Relaxed structures from a DFT study of the aqueous cleavage of the Hf-N bond of Hf(OH)3-NH2 (a cluster model of the oxidised surface of a nitride of Hf) by HF2⁻; 3 further explicit waters

They can include metastable forms and fragments. Learned potentials proposed many of the starting structures.

The reactants' complex (2 F, 12 H, 1 Hf, 1 N and 6 O atoms, charge -1, singlet), relaxed in B3LYP-D4 in a continuum of water:
22
pbc="F F F"
O 0.619 -2.993 0.119
Hf 0.447 -1.188 -0.767
O 2.327 -0.929 -1.424
O -0.408 -1.762 -2.491
N -0.126 1.027 -1.416
F -1.153 0.035 2.475
F 1.4 2.353 0.616
O -0.947 2.663 1.86
O -1.577 -0.958 0.255
O 1.035 -0.052 1.073
H -0.035 -3.451 0.664
H 3.071 -0.589 -0.908
H -0.785 -1.245 -3.214
H 0.395 1.71 -0.842
H -1.121 1.233 -1.296
H 0.095 1.216 -2.397
H -1.095 1.727 2.128
H 1.268 0.94 0.914
H -2.119 -1.76 0.295
H -0.074 2.632 1.396
H -1.519 -0.575 1.209
H 0.302 -0.032 1.751

The products' complex (2 F, 12 H, 1 Hf, 1 N and 6 O atoms, charge -1, singlet), relaxed in B3LYP-D4 in a continuum of water:
22
pbc="F F F"
O -0.653 1.585 0.268
Hf -1.623 -0.159 0.946
O -3.318 0.437 -0.113
O 0.1 -0.614 2.106
N 1.808 1.062 -0.766
F -2.33 0.727 2.66
F -2.649 -1.854 1.466
O 2.564 -0.846 1.204
O 0.631 -0.623 -2.77
O -0.757 -1.28 -0.615
H -1.142 2.207 -0.29
H -3.411 1.318 -0.5
H 0.132 -0.29 3.017
H 2.431 1.854 -0.945
H 1.585 0.562 -1.648
H 2.246 0.39 -0.1
H 0.884 1.381 -0.349
H 1.625 -0.811 1.571
H 2.665 -1.74 0.846
H 0.055 -0.887 -1.989
H 0.032 -0.178 -3.387
H -0.875 -2.24 -0.612

An intermediate (2 F, 12 H, 1 Hf, 1 N and 6 O atoms, charge -1, singlet), relaxed in B3LYP-D4 in a continuum of water:
22
pbc="F F F"
O -1.014 -0.532 -1.705
Hf -1.115 -0.214 0.311
O 0.462 -1.42 0.812
O -2.615 -1.483 0.768
N -0.985 0.399 2.639
F -2.38 1.37 0.31
F 2.418 1.307 -1.309
O 0.766 0.796 -3.354
O 2.694 -1.302 -0.83
O 0.392 1.466 0.082
H -1.462 -1.268 -2.144
H 0.837 -1.552 1.693
H -2.494 -2.407 1.025
H -1.807 0.93 2.94
H -0.92 -0.413 3.259
H -0.171 0.985 2.845
H 1.446 1.021 -2.675
H 0.088 0.309 -2.828
H 2.671 -0.339 -1.048
H 1.902 -1.414 -0.253
H 1.257 1.406 -0.486
H 0.03 2.355 -0.049

An intermediate (2 F, 12 H, 1 Hf, 1 N and 6 O atoms, charge -1, singlet), relaxed in B3LYP-D4 in a continuum of water:
22
pbc="F F F"
O 1.416 -0.059 -0.54
Hf -0.476 0.258 -1.31
O -0.632 2.231 -0.763
O -1.345 -0.485 0.429
N -0.234 -2.017 -2.075
F 0.257 0.693 -3.162
F -2.293 0.063 -2.21
O -0.365 -0.969 2.861
O 0.311 2.898 1.747
O 1.841 0.551 2.077
H 2.043 -0.738 -0.823
H -0.421 2.953 -1.371
H -2.303 -0.613 0.474
H 0.586 -2.146 -2.675
H -0.132 -2.679 -1.301
H -1.043 -2.327 -2.619
H -0.191 -1.92 2.92
H -0.748 -0.83 1.946
H -0.052 2.692 0.852
H 0.882 2.122 1.943
H 1.755 0.334 1.112
H 1.144 -0.01 2.488
